Relaxed structures from a DFT study of these cases:
- the reaction O-H* + Hf(NMe2)4 → O-Hf(NMe2)3* + HNMe2 (Hf(NMe2)4 = tetrakis(dimethylamido)hafnium) at a full inhibitor layer of butanethiol (bound by BuSH + OH* → C4H9S* + H2O; 2.7 per nm²), less one molecule per cell, on amorphous TiO2 with 4.1 OH per nm²
- the reaction [C4H9S]* + Hf(NMe2)4 → NMe2* + [C4H9S]Hf(NMe2)3 (Hf(NMe2)4 = tetrakis(dimethylamido)hafnium) at a full inhibitor layer of butanethiol (bound by BuSH + OH* → C4H9S* + H2O; 2.7 per nm²), less one molecule per cell, on amorphous TiO2 with 4.1 OH per nm²
- tetrakis(dimethylamido)hafnium adsorbed on a full inhibitor layer of butanethiol (bound by BuSH + OH* → C4H9S* + H2O; 2.7 per nm²) on amorphous TiO2 with 4.1 OH per nm²
- the reaction O-H* + Hf(NMe2)4 → O-Hf(NMe2)3* + HNMe2 (Hf(NMe2)4 = tetrakis(dimethylamido)hafnium) at a full inhibitor layer of butanethiol (bound by BuSH + OH* → C4H9S* + H2O; 2.7 per nm²) on amorphous TiO2 with 4.1 OH per nm²
- tetrakis(dimethylamido)hafnium adsorbed on a full inhibitor layer of butanethiol (bound by BuSH + OH* → C4H9S* + H2O; 2.7 per nm²), less one molecule per cell, on amorphous TiO2 with 4.1 OH per nm²
- the reaction [C4H9S]* + Hf(NMe2)4 → NMe2* + [C4H9S]Hf(NMe2)3 (Hf(NMe2)4 = tetrakis(dimethylamido)hafnium) at a full inhibitor layer of butanethiol (bound by BuSH + OH* → C4H9S* + H2O; 2.7 per nm²) on amorphous TiO2 with 4.1 OH per nm²

They can include metastable forms and reference structures, such as a clean host or a free molecule. Learned potentials proposed many of the starting structures, and made any amorphous part.

A slab (C20H54HfN4O72S3Ti36), relaxed in r2SCAN+rVV10 with the first 47 atoms held:
190
Lattice="13 0 0 -6.5 11.2583 0 0 0 30" pbc="T T F"
O 7.145 3.862 6
O -3.152 5.491 6.403
O 4.19 3.112 6.476
O 3.922 0.177 6.751
Ti 8.773 4.061 6.781
O -2.293 8.465 6.923
O 9.6 2.466 7.042
Ti 5.65 3.967 7.07
Ti -2.344 6.75 7.475
Ti 3.905 1.723 7.724
O 5.365 5.664 7.66
Ti -2.189 10.043 7.885
O -0.652 6.258 7.987
Ti 9.406 1.253 8.396
O 8.118 4.448 8.43
O 4.618 8.38 8.356
O 4.009 11.092 8.418
O 5.609 2.754 8.466
O 7.615 0.843 8.588
O 2.293 1.978 8.579
O -0.467 9.516 8.633
O -3.709 9.711 8.83
Ti 5.281 6.845 9.042
O 4.681 0.531 9.054
O -3.212 6.684 9.059
O 7.301 7.459 9.077
O 1.489 4.777 9.332
O 6.505 10.214 9.357
Ti 4.756 9.804 9.48
Ti 6.247 1.338 9.596
Ti 8.244 5.801 9.605
Ti 0.101 5.889 9.558
Ti -5.105 9.102 9.731
O 9.809 2.031 9.945
O 3.756 6.204 9.909
Ti 1.299 1.832 10.098
Ti 0.307 9.35 10.187
O 2.165 9.78 10.227
O -0.526 1.768 10.281
O 6.402 5.481 10.282
O 0.693 7.411 10.531
Ti 2.87 4.807 10.566
O -1.097 5.112 10.661
O 4.293 3.589 10.766
O 5.373 8.192 10.752
O -0.17 11.157 10.923
O 1.778 0.325 10.963
O 6.779 2.547 11.123
O 8.883 5.02 11.149
Ti 10.983 1.432 11.2
O -1.399 8.985 11.226
O 1.813 3.088 11.323
O 4.386 10.739 11.266
Ti 5.823 4.229 11.436
O -4.396 8.837 11.45
Ti -2.464 4.963 11.817
Ti 2.654 10.175 11.957
O 10.678 3.063 12.146
O 1.969 5.507 12.108
O 8.772 0.756 12.182
O 4.697 5.574 12.348
Ti 1.521 7.299 12.283
O 3.121 8.128 12.33
Ti -2.802 8.61 12.316
Ti 5.068 7.494 12.356
O 0.924 9.361 12.437
O -2.499 6.778 12.486
Ti -0.724 10.476 12.619
Ti 2.143 0.066 12.722
O -2.674 10.664 12.72
Ti 7.478 1.886 12.802
O 6.803 6.977 12.968
O 11.909 1.191 13.123
Ti 1.885 3.411 13.187
O 6.304 3.852 13.359
O 6.305 0.723 13.51
O 2.162 1.648 13.54
O 5.464 8.955 13.48
O -5.611 10.375 13.68
O -2.16 4.797 13.751
O -1.259 9.068 13.843
Ti -1.451 3.04 13.853
O 0.279 3.691 13.927
O 0.512 6.883 13.854
O 3.479 10.424 13.92
Ti 5.418 10.789 13.909
H 0.264 5.949 13.957
Ti 7.299 8.334 14.022
O -3.806 8.174 14.064
O 3.242 4.006 14.244
Ti 4.747 4.968 14.167
O 8.366 2.596 14.282
Ti -2.954 6.451 14.394
O 4.269 6.714 14.573
O 8.558 5.543 14.958
Ti 7.427 4.171 15.104
Ti -0.444 8.268 15.206
H 0.494 1.682 15.262
O 10.83 2.552 15.398
O 1.298 8.912 15.368
O -1.66 6.872 15.536
Ti 2.729 9.936 15.527
O 5.844 4.899 15.666
O 6.735 7.904 15.678
Ti 9.191 2.039 16.078
Ti 5.006 7.439 16.084
O 8.692 0.296 16.208
H 1.446 0.566 16.211
C 0.503 1.117 16.192
S 5.688 11.103 16.191
O 3.97 8.895 16.373
H 3.149 2.109 16.532
H 1.294 3.779 16.479
H -3.287 10.052 16.458
O 7.958 3.274 16.656
H -3.147 8.348 16.888
S -1.039 9.494 17.095
C -2.862 9.358 17.189
H 10.032 4.803 17.315
C 0.374 2.054 17.381
H -0.611 2.528 17.354
C 2.864 2.654 17.436
C 1.431 3.158 17.372
H 3.56 3.488 17.547
H 8.988 6.227 17.47
H 5.832 2.562 17.786
H 7.541 0.84 17.884
O 9.886 2.12 17.904
H -5.337 10.258 17.916
C 9.698 5.578 18.008
H 2.113 7.703 17.964
H 5.228 0.911 18.067
H 10.744 1.715 18.071
S 4.721 6.339 18.09
H 1.234 3.809 18.228
H 0.073 6.195 18.169
H 0.447 1.473 18.31
H 2.997 1.984 18.292
H -2.425 6.19 18.259
H 7.783 8.562 18.295
C 5.823 1.727 18.486
C -4.906 9.556 18.637
C -3.385 9.652 18.586
N 7.205 1.278 18.743
H 4.305 8.57 18.923
H -3.065 10.653 18.903
C 2.376 7.578 19.02
N 9.102 5.008 19.2
H 2.242 5.446 19.157
C 3.892 7.59 19.161
C 0.238 6.24 19.25
H -2.941 8.943 19.293
H 5.381 2.056 19.424
Hf 8.645 3.033 19.467
H 1.97 8.454 19.543
H 0.054 10.654 19.494
C 1.724 6.317 19.571
H -0.294 7.122 19.616
H 6.204 4.669 19.72
H -0.233 5.358 19.693
H 8.063 6.771 19.747
C 7.216 0.221 19.776
H 10.396 0.445 19.825
H 1.729 11.094 19.897
C -5.472 9.831 20.022
H 6.437 9.77 20.024
C 8.809 6.066 20.146
H 4.19 7.336 20.182
H 11.859 1.274 20.383
H -3.283 6.648 20.372
H -5.192 10.829 20.372
C 10.798 1.083 20.617
H 6.888 0.65 20.722
C 6.166 4.249 20.729
H 1.879 6.279 20.656
N 10.045 2.309 20.752
H 5.188 3.752 20.844
H -5.097 9.108 20.751
N 7.274 3.344 20.972
H 8.423 5.662 21.081
H 6.172 5.097 21.433
H 10.782 0.494 21.546
H -1.37 3.4 21.637
C 10.579 3.128 21.822
H 10.009 4.053 21.922
C 7.203 2.802 22.308
H 8.029 2.112 22.485
H 6.258 2.262 22.485
H 10.543 2.604 22.789
H 7.252 3.598 23.068

A slab (C18H47HfN3O72S3Ti36), relaxed in r2SCAN+rVV10 with the first 47 atoms held:
180
Lattice="13 0 0 -6.5 11.2583 0 0 0 30" pbc="T T F"
O 7.145 3.862 6
O -3.152 5.491 6.403
O 4.19 3.112 6.476
O 3.922 0.177 6.751
Ti 8.773 4.061 6.781
O -2.293 8.465 6.923
O 9.6 2.466 7.042
Ti 5.65 3.967 7.07
Ti -2.344 6.75 7.475
Ti 3.905 1.723 7.724
O 5.365 5.664 7.66
Ti -2.189 10.043 7.885
O -0.652 6.258 7.987
Ti 9.406 1.253 8.396
O 8.118 4.448 8.43
O 4.618 8.38 8.356
O 4.009 11.092 8.418
O 5.609 2.754 8.466
O 7.615 0.843 8.588
O 2.293 1.978 8.579
O -0.467 9.516 8.633
O -3.709 9.711 8.83
Ti 5.281 6.845 9.042
O 4.681 0.531 9.054
O -3.212 6.684 9.059
O 7.301 7.459 9.077
O 1.489 4.777 9.332
O 6.505 10.214 9.357
Ti 4.756 9.804 9.48
Ti 6.247 1.338 9.596
Ti 8.244 5.801 9.605
Ti 0.101 5.889 9.558
Ti -5.105 9.102 9.731
O 9.809 2.031 9.945
O 3.756 6.204 9.909
Ti 1.299 1.832 10.098
Ti 0.307 9.35 10.187
O 2.165 9.78 10.227
O -0.526 1.768 10.281
O 6.402 5.481 10.282
O 0.693 7.411 10.531
Ti 2.87 4.807 10.566
O -1.097 5.112 10.661
O 4.293 3.589 10.766
O 5.373 8.192 10.752
O -0.17 11.157 10.923
O 1.778 0.325 10.963
O 6.776 2.546 11.135
Ti 10.986 1.432 11.199
O 8.891 5.037 11.156
O -1.401 8.985 11.228
O 1.813 3.088 11.322
O 4.378 10.744 11.261
Ti 5.822 4.232 11.435
O -4.393 8.821 11.445
Ti -2.458 4.972 11.829
Ti 2.651 10.169 11.962
O 10.67 3.067 12.149
O 1.963 5.508 12.104
O 8.762 0.759 12.211
O 4.683 5.573 12.328
Ti 1.517 7.298 12.285
O 3.119 8.133 12.321
Ti -2.804 8.611 12.318
Ti 5.064 7.494 12.357
O 0.921 9.363 12.433
O -2.472 6.781 12.506
Ti -0.73 10.473 12.618
Ti 2.141 0.067 12.725
O -2.68 10.658 12.718
Ti 7.464 1.884 12.813
O 6.795 6.961 12.982
O 11.917 1.188 13.106
Ti 1.878 3.41 13.185
O 6.3 3.882 13.37
O 6.28 0.732 13.504
O 2.161 1.651 13.543
O 5.479 8.954 13.468
O -5.601 10.367 13.679
Ti -1.458 3.028 13.846
O -2.17 4.79 13.774
O 0.5 6.888 13.847
O -1.255 9.079 13.85
O 0.268 3.687 13.919
O 3.495 10.405 13.909
Ti 5.425 10.783 13.902
H 0.258 5.954 13.957
Ti 7.293 8.319 14.038
Ti 4.737 4.98 14.143
O -3.806 8.17 14.066
O 3.239 4.013 14.231
O 8.304 2.605 14.336
Ti -2.928 6.466 14.413
O 4.252 6.725 14.525
O 8.577 5.564 14.998
Ti 7.417 4.224 15.123
H 0.418 1.662 15.213
Ti -0.425 8.307 15.225
O 1.346 8.89 15.334
O 10.8 2.471 15.363
Ti 2.777 9.903 15.53
O -1.658 6.917 15.569
O 5.843 4.991 15.66
O 6.732 7.872 15.69
H 1.419 0.575 16.134
C 0.462 1.1 16.144
Ti 9.163 2.01 16.053
Ti 5.006 7.353 16.079
O 8.752 0.277 16.197
S 5.688 11.049 16.182
H 3.047 2.112 16.259
H 1.217 3.795 16.432
O 4.002 8.832 16.363
H -3.094 10.428 16.46
O 7.969 3.353 16.703
H -3.108 8.702 16.823
S -0.9 9.658 17.042
C 2.841 2.61 17.209
C -2.723 9.668 17.156
C 0.351 2.04 17.331
H -0.638 2.506 17.327
C 1.415 3.136 17.284
H 3.553 3.431 17.307
H 8.799 6.876 17.447
H -3.085 5.519 17.632
H 2.023 7.695 17.839
O 9.819 2.244 17.872
H -0.028 6.217 17.899
H 3.034 1.896 18.015
H 5.773 3.254 18.04
S 4.556 6.233 18.046
H -5.105 10.689 17.953
H 10.594 1.787 18.212
H 1.298 3.751 18.178
C 9.298 6.239 18.192
H 0.447 1.465 18.261
H -5.091 8.997 18.357
H 5.39 1.625 18.628
C -3.185 9.967 18.575
C -4.705 9.971 18.673
H -3.004 6.863 18.769
C 5.659 2.646 18.942
Hf 8.483 3.554 18.941
C 2.235 7.56 18.905
H 4.208 8.468 18.902
H -2.783 10.936 18.894
N 8.34 5.559 19.038
C 0.058 6.259 18.989
H 2.05 5.437 19.059
C 3.744 7.504 19.106
H -0.491 7.145 19.317
H 6.997 7.173 19.278
H -2.766 9.22 19.258
H -0.449 5.379 19.392
C 1.516 6.321 19.421
H 1.845 8.452 19.411
H 4.809 3.067 19.498
N 6.869 2.662 19.744
C 7.584 6.46 19.872
H 3.989 7.223 20.134
C -5.213 10.311 20.065
H 6.695 10.301 20.102
H 9.801 1.214 20.269
H 1.623 0.046 20.376
N 9.781 3.314 20.502
H 6.888 5.899 20.498
H 1.585 6.294 20.515
H 8.251 7.042 20.529
H 11.388 1.926 20.653
H 6.454 0.874 20.79
C 10.302 2.004 20.838
H -4.849 9.595 20.805
C 6.695 1.931 20.979
H -3.011 5.311 21.097
H -1.557 4.324 21.34
C 10.343 4.32 21.379
H 7.602 1.977 21.581
H 5.87 2.349 21.574
H 10.149 1.771 21.902
H 10.064 4.14 22.429

A slab (C12H30O72S3Ti36), relaxed in r2SCAN+rVV10 with the first 47 atoms held:
153
Lattice="13 0 0 -6.5 11.2583 0 0 0 27.5" pbc="T T F"
O 7.145 3.862 6
O -3.152 5.491 6.403
O 4.19 3.112 6.476
O 3.922 0.177 6.751
Ti 8.773 4.061 6.781
O -2.293 8.465 6.923
O 9.6 2.466 7.042
Ti 5.65 3.967 7.069
Ti -2.344 6.75 7.476
Ti 3.905 1.723 7.724
O 5.365 5.664 7.66
Ti -2.189 10.043 7.885
O -0.652 6.258 7.987
Ti 9.406 1.253 8.396
O 8.118 4.448 8.43
O 4.618 8.38 8.356
O 4.009 11.092 8.418
O 5.609 2.754 8.466
O 7.615 0.843 8.588
O 2.293 1.978 8.579
O -0.467 9.516 8.633
O -3.709 9.711 8.83
Ti 5.281 6.845 9.042
O 4.681 0.531 9.054
O -3.212 6.684 9.059
O 7.301 7.459 9.077
O 1.489 4.777 9.332
O 6.505 10.214 9.357
Ti 4.756 9.804 9.48
Ti 6.247 1.338 9.596
Ti 8.244 5.801 9.605
Ti 0.101 5.889 9.558
Ti -5.105 9.102 9.731
O 9.809 2.031 9.945
O 3.756 6.204 9.909
Ti 1.299 1.832 10.098
Ti 0.307 9.35 10.187
O 2.165 9.78 10.227
O -0.526 1.768 10.281
O 6.402 5.481 10.282
O 0.693 7.411 10.531
Ti 2.87 4.807 10.566
O -1.097 5.112 10.661
O 4.293 3.589 10.766
O 5.373 8.192 10.752
O -0.17 11.157 10.923
O 1.778 0.325 10.963
O 6.785 2.583 11.055
Ti 10.99 1.418 11.195
O 8.915 5.044 11.156
O 1.806 3.078 11.344
O -1.356 8.967 11.341
O 4.385 10.721 11.257
Ti 5.805 4.263 11.447
O -4.42 8.714 11.421
Ti -2.441 4.933 11.843
Ti 2.669 10.15 11.951
O 1.968 5.521 12.103
O 8.766 0.715 12.17
O 10.702 3.043 12.166
Ti 1.533 7.307 12.283
Ti -2.879 8.552 12.302
O 4.687 5.617 12.364
Ti 5.078 7.527 12.374
O 3.145 8.146 12.367
O 0.952 9.345 12.443
O -2.428 6.756 12.526
Ti 2.171 0.076 12.72
Ti 7.43 1.852 12.669
Ti -0.737 10.39 12.673
O -2.707 10.528 12.763
O 6.812 6.967 13.001
O 11.938 1.172 13.053
Ti 1.899 3.384 13.221
O 6.328 3.894 13.299
O 6.21 0.781 13.436
O 5.492 8.967 13.52
O 2.215 1.628 13.58
O -5.579 10.321 13.579
O -2.137 4.751 13.793
O 0.504 6.905 13.84
Ti -1.43 2.97 13.888
H 0.235 5.976 13.931
O 0.297 3.634 13.973
O -3.749 8.188 14.046
Ti 7.325 8.316 14.036
Ti 5.501 10.833 13.958
O 8.348 2.604 14.117
O 3.578 10.553 14.062
O 3.256 4.032 14.244
Ti 4.774 4.989 14.192
O -1.006 9.344 14.187
Ti -2.884 6.431 14.421
O 4.338 6.704 14.69
H 7.075 0.322 14.955
Ti 7.496 4.175 15.037
O 8.581 5.603 14.992
O 10.72 2.4 15.346
Ti -0.247 8.222 15.358
O 7.862 0.305 15.53
H 4.005 0.568 15.547
O -1.607 6.893 15.538
O 1.523 8.795 15.458
O 5.91 4.746 15.639
H -4.603 10.573 15.581
O 6.784 7.966 15.728
Ti 2.776 10.057 15.652
Ti 9.01 1.857 15.79
S 12.764 0.327 16.024
H 2.075 1.882 16.18
H 0.856 5.606 16.179
Ti 5.058 7.552 16.168
O 4.136 9.087 16.37
C -5.026 11.085 16.445
O 8.138 3.199 16.523
C 3.816 0.705 16.619
H 4.556 2.749 16.695
C 2.337 1.03 16.813
H 2.764 6.994 16.754
O 9.75 0.349 16.883
H 0.329 3.265 16.916
H 5.782 1.521 17.028
H -1.09 4.306 17.025
H 10.692 0.348 17.125
H -2.444 11.007 17.089
C 4.732 1.784 17.174
H 2.756 4.479 17.187
C 0.785 5.365 17.249
H -5.09 10.362 17.26
C -0.089 4.135 17.428
H -2.993 8.768 17.442
S -0.589 9.001 17.517
H 0.309 6.227 17.731
C 2.918 6.555 17.749
H 2.141 1.33 17.848
C 2.205 5.211 17.786
H -2.196 7.278 17.941
S 4.715 6.435 18.125
C -2.21 8.358 18.087
H 4.576 1.918 18.248
H -0.193 3.881 18.485
H 2.476 7.261 18.455
H 2.189 4.831 18.813
H -3.47 10.58 19.222
C -2.466 8.709 19.546
H -1.742 10.731 19.476
C -2.634 10.197 19.82
H -3.374 8.178 19.859
H -1.648 8.314 20.159
C -2.88 10.492 21.293
H 3.501 0.304 21.472
H -3.782 9.991 21.65
H -2.044 10.144 21.904

A slab (C20H54HfN4O72S3Ti36), relaxed in r2SCAN+rVV10 with the first 47 atoms held:
190
Lattice="13 0 0 -6.5 11.2583 0 0 0 30" pbc="T T F"
O 7.145 3.862 6
O -3.152 5.491 6.403
O 4.19 3.112 6.476
O 3.922 0.177 6.751
Ti 8.773 4.061 6.781
O -2.293 8.465 6.923
O 9.6 2.466 7.042
Ti 5.65 3.967 7.07
Ti -2.344 6.75 7.475
Ti 3.905 1.723 7.724
O 5.365 5.664 7.66
Ti -2.189 10.043 7.885
O -0.652 6.258 7.987
Ti 9.406 1.253 8.396
O 8.118 4.448 8.43
O 4.618 8.38 8.356
O 4.009 11.092 8.418
O 5.609 2.754 8.466
O 7.615 0.843 8.588
O 2.293 1.978 8.579
O -0.467 9.516 8.633
O -3.709 9.711 8.83
Ti 5.281 6.845 9.042
O 4.681 0.531 9.054
O -3.212 6.684 9.059
O 7.301 7.459 9.077
O 1.489 4.777 9.332
O 6.505 10.214 9.357
Ti 4.756 9.804 9.48
Ti 6.247 1.338 9.596
Ti 8.244 5.801 9.605
Ti 0.101 5.889 9.558
Ti -5.105 9.102 9.731
O 9.809 2.031 9.945
O 3.756 6.204 9.909
Ti 1.299 1.832 10.098
Ti 0.307 9.35 10.187
O 2.165 9.78 10.227
O -0.526 1.768 10.281
O 6.402 5.481 10.282
O 0.693 7.411 10.531
Ti 2.87 4.807 10.566
O -1.097 5.112 10.661
O 4.293 3.589 10.766
O 5.373 8.192 10.752
O -0.17 11.157 10.923
O 1.778 0.325 10.963
O 6.784 2.577 11.074
Ti 10.991 1.42 11.196
O 8.91 5.039 11.155
O 1.802 3.083 11.34
O -1.347 8.968 11.337
O 4.383 10.73 11.253
O -4.43 8.732 11.429
Ti 5.8 4.271 11.46
Ti -2.442 4.931 11.834
Ti 2.68 10.125 11.935
O 1.955 5.523 12.103
O 8.786 0.694 12.204
O 10.693 3.04 12.171
Ti 1.54 7.313 12.282
Ti -2.879 8.562 12.291
O 4.675 5.607 12.35
Ti 5.106 7.523 12.389
O 3.143 8.161 12.359
O 0.952 9.344 12.44
O -2.427 6.762 12.499
Ti 2.201 0.111 12.724
Ti 7.456 1.841 12.673
Ti -0.728 10.402 12.67
O -2.688 10.54 12.75
O 6.828 6.972 12.966
O 11.959 1.186 13.064
Ti 1.912 3.421 13.22
O 6.321 3.929 13.331
O 6.238 0.776 13.448
O 5.557 9.04 13.407
O 2.288 1.67 13.571
O -5.512 10.384 13.654
O -2.107 4.769 13.773
Ti -1.423 2.982 13.887
O 0.534 6.93 13.866
O 0.307 3.629 13.985
H 0.232 6.01 13.95
O -3.72 8.193 14.037
Ti 7.337 8.34 14.006
Ti 5.551 10.85 13.963
O 8.356 2.616 14.121
O 3.23 4.123 14.243
Ti 4.771 5.065 14.207
O -0.998 9.365 14.196
O 3.646 10.549 14.164
Ti -2.863 6.448 14.395
O 4.435 6.824 14.56
H 7.113 0.308 14.996
Ti 7.496 4.215 15.018
O 8.625 5.604 14.994
Ti -0.234 8.245 15.348
O 10.727 2.45 15.362
H 2.068 0.353 15.53
O -1.574 6.903 15.506
O 1.519 8.871 15.464
O 7.898 0.318 15.572
O 5.96 4.894 15.646
O 6.738 7.96 15.625
H 4.079 1.217 15.71
Ti 2.813 10.07 15.717
Ti 9.017 1.894 15.797
H 1.647 5.592 15.97
S 12.76 0.263 16.088
Ti 5.016 7.469 16.263
C -4.959 11.219 16.395
O 8.115 3.225 16.522
H -0.448 4.304 16.486
O 4.104 8.976 16.49
H -4.787 10.142 16.461
C 4.208 1.6 16.726
H 3.816 2.621 16.746
O 9.792 0.397 16.912
H 5.283 1.651 16.92
C 1.793 5.824 17.029
H 10.739 0.438 17.136
H 1.443 6.839 17.237
S 3.59 5.741 17.333
C -0.39 4.639 17.527
H -2.477 7.419 17.498
S -0.631 8.958 17.541
H 1.612 1.706 17.637
H -0.893 5.609 17.557
H 7.604 6.06 17.637
C 1.996 0.681 17.654
H -2.571 10.963 17.696
C 3.524 0.718 17.768
H 1.588 3.844 17.829
H 7.613 8.436 17.821
C 1.076 4.808 17.91
H 10.832 3.551 18.134
H 6.198 5.118 18.14
N 5.909 7.227 18.171
C -2.118 8.143 18.231
C 6.76 6.034 18.338
H 6.155 9.333 18.267
H -0.663 2.655 18.362
C -1.118 3.647 18.423
H -2.89 8.908 18.355
H 1.561 0.197 18.535
C 6.724 8.42 18.461
H 2.141 9.754 18.72
H 3.78 1.079 18.769
H 3.896 9.604 18.877
H 4.179 3.636 19.019
H 1.167 5.117 18.958
H -3.21 5.845 19.284
H 7.172 5.996 19.354
C 2.951 9.495 19.418
H -1.089 3.966 19.469
H -0.941 6.829 19.459
H 7.038 8.415 19.509
C -1.828 7.463 19.561
Hf 4.279 6.818 19.71
N 2.791 8.154 19.935
C -3 6.614 20.037
H 2.862 3.168 20.103
C 3.844 3.668 20.056
H -3.899 7.237 20.098
H 0.717 8.37 20.158
H 2.936 10.247 20.222
H -1.583 8.217 20.317
N 3.766 5.029 20.536
H 4.539 3.067 20.664
C 1.589 8.036 20.731
H 1.42 7 21.032
H -1.821 5.356 21.35
N 5.511 7.396 21.265
H 4.927 9.417 21.275
C -2.731 5.96 21.385
H 6.321 5.487 21.606
H 1.647 8.653 21.641
H 9.448 5.307 21.685
H 6.627 9.151 21.697
H 7.469 6.819 21.848
C 5.607 8.738 21.793
C 3.331 5.059 21.922
H 2.319 4.641 22.032
C 6.416 6.514 21.968
H -2.598 6.712 22.166
H 3.319 6.082 22.307
H 4 4.47 22.567
H 5.357 8.771 22.866
H 6.214 6.507 23.051

A slab (C10H27NO72S2Ti36), relaxed in r2SCAN+rVV10 with the first 47 atoms held:
148
Lattice="13 0 0 -6.5 11.2583 0 0 0 30" pbc="T T F"
O 7.145 3.862 6
O -3.152 5.491 6.403
O 4.19 3.112 6.476
O 3.922 0.177 6.751
Ti 8.773 4.061 6.781
O -2.293 8.465 6.923
O 9.6 2.466 7.042
Ti 5.65 3.967 7.07
Ti -2.344 6.75 7.475
Ti 3.905 1.723 7.724
O 5.365 5.664 7.66
Ti -2.189 10.043 7.885
O -0.652 6.258 7.987
Ti 9.406 1.253 8.396
O 8.118 4.448 8.43
O 4.618 8.38 8.356
O 4.009 11.092 8.418
O 5.609 2.754 8.466
O 7.615 0.843 8.588
O 2.293 1.978 8.579
O -0.467 9.516 8.633
O -3.709 9.711 8.83
Ti 5.281 6.845 9.042
O 4.681 0.531 9.054
O -3.212 6.684 9.059
O 7.301 7.459 9.077
O 1.489 4.777 9.332
O 6.505 10.214 9.357
Ti 4.756 9.804 9.48
Ti 6.247 1.338 9.596
Ti 8.244 5.801 9.605
Ti 0.101 5.889 9.558
Ti -5.105 9.102 9.731
O 9.809 2.031 9.945
O 3.756 6.204 9.909
Ti 1.299 1.832 10.098
Ti 0.307 9.35 10.187
O 2.165 9.78 10.227
O -0.526 1.768 10.281
O 6.402 5.481 10.282
O 0.693 7.411 10.531
Ti 2.87 4.807 10.566
O -1.097 5.112 10.661
O 4.293 3.589 10.766
O 5.373 8.192 10.752
O -0.17 11.157 10.923
O 1.778 0.325 10.963
O 6.784 2.584 11.063
Ti 10.989 1.416 11.196
O 8.908 5.041 11.156
O 1.803 3.08 11.342
O -1.362 8.973 11.332
O 4.385 10.72 11.259
Ti 5.802 4.266 11.449
O -4.421 8.72 11.428
Ti -2.445 4.931 11.837
Ti 2.669 10.141 11.95
O 1.96 5.515 12.104
O 8.774 0.711 12.177
O 10.696 3.04 12.163
Ti 1.535 7.307 12.287
Ti -2.877 8.556 12.31
O 4.673 5.618 12.355
Ti 5.089 7.529 12.376
O 3.143 8.149 12.364
O 0.95 9.346 12.443
O -2.429 6.757 12.518
Ti 2.166 0.091 12.726
Ti 7.441 1.847 12.668
Ti -0.746 10.398 12.66
O -2.711 10.548 12.754
O 6.799 6.963 13.016
O 11.931 1.176 13.063
Ti 1.881 3.402 13.216
O 6.302 3.909 13.316
O 6.217 0.777 13.43
O 5.498 8.982 13.502
O 2.203 1.647 13.581
O -5.566 10.345 13.623
O -2.153 4.748 13.779
Ti -1.446 2.969 13.891
O 0.534 6.913 13.859
O 0.279 3.64 13.975
H 0.257 5.987 13.958
Ti 7.327 8.333 14.044
Ti 5.497 10.832 13.965
O 8.333 2.627 14.115
O -3.74 8.181 14.055
O -1.042 9.316 14.146
O 3.586 10.55 14.09
O 3.245 4.039 14.243
Ti 4.758 5 14.177
Ti -2.883 6.425 14.415
O 4.298 6.716 14.673
H 7.076 0.325 14.939
Ti 7.467 4.193 15.043
O 8.586 5.587 15.012
H 4.239 1.86 15.409
O 10.689 2.438 15.359
Ti -0.265 8.245 15.351
O 7.865 0.311 15.51
O -1.581 6.866 15.509
O 1.491 8.813 15.499
H -4.516 10.95 15.633
H 4.275 0.117 15.701
O 5.884 4.816 15.65
O 6.799 8.006 15.713
Ti 2.777 10.048 15.681
Ti 8.984 1.868 15.788
S 12.697 0.296 16.062
C 4.42 1.095 16.168
Ti 5.043 7.517 16.15
H 1.869 2.14 16.254
O 4.114 9.062 16.395
C 1.453 0.054 16.512
H 5.467 1.145 16.474
O 8.072 3.19 16.524
H -3.021 8.73 16.755
O 9.732 0.363 16.893
C 2.021 1.374 17.021
H 10.676 0.378 17.132
H 4.046 4.837 17.345
H -5.012 10.533 17.276
C 3.508 1.301 17.372
H 8.349 7.056 17.459
S -0.735 9.079 17.461
C -2.507 8.692 17.719
H -2.214 6.573 17.849
N 4.882 6.697 17.827
H 1.448 1.689 17.898
H 3.778 2.239 17.867
H 3.682 0.51 18.11
C 4.332 5.42 18.219
H -2.903 9.507 18.33
C -2.741 7.354 18.402
H 9.042 4.866 18.493
C 8.773 7.013 18.467
H 5.635 8.505 18.593
H 5.066 4.832 18.786
H 3.446 5.56 18.853
C 5.181 7.572 18.943
H 7.458 5.381 19.044
C 8.519 5.636 19.064
H 8.248 7.78 19.05
H -2.308 7.377 19.408
H 4.271 7.832 19.5
H 5.89 7.098 19.632
H 8.864 5.579 20.1

A molecule (C10H27HfN3S), relaxed in r2SCAN+rVV10:
42
C10H27HfN3S
C -3.127 -0.99 -3.7
C -1.694 -0.477 -3.712
C -0.862 -1.047 -2.568
C 0.548 -0.483 -2.538
S 1.583 -1.177 -1.185
H -3.153 -2.079 -3.78
H -3.63 -0.718 -2.768
H -3.711 -0.581 -4.526
H -1.694 0.618 -3.649
H -1.218 -0.726 -4.667
H -1.352 -0.834 -1.611
H -0.812 -2.137 -2.65
H 0.522 0.607 -2.464
H 1.073 -0.723 -3.465
Hf 0.84 0.016 0.843
C 0.196 -2.512 2.173
N 1.016 -1.324 2.331
C 1.829 -1.363 3.524
H -0.514 -2.631 3.004
H -0.383 -2.463 1.243
H 0.809 -3.422 2.117
H 2.431 -0.457 3.602
H 2.507 -2.228 3.521
H 1.211 -1.437 4.43
C 3.468 1.279 1.262
N 2.047 1.577 1.264
C 1.779 2.977 1.495
H 3.642 0.211 1.08
H 3.935 1.531 2.225
H 4.001 1.828 0.473
H 0.703 3.165 1.502
H 2.182 3.308 2.462
H 2.232 3.613 0.72
C -1.226 1.744 -0.292
N -1.064 0.652 0.65
C -2.322 0.222 1.214
H -0.254 2.063 -0.692
H -1.854 1.46 -1.149
H -1.682 2.626 0.181
H -2.163 -0.593 1.922
H -2.826 1.039 1.748
H -3.013 -0.133 0.434
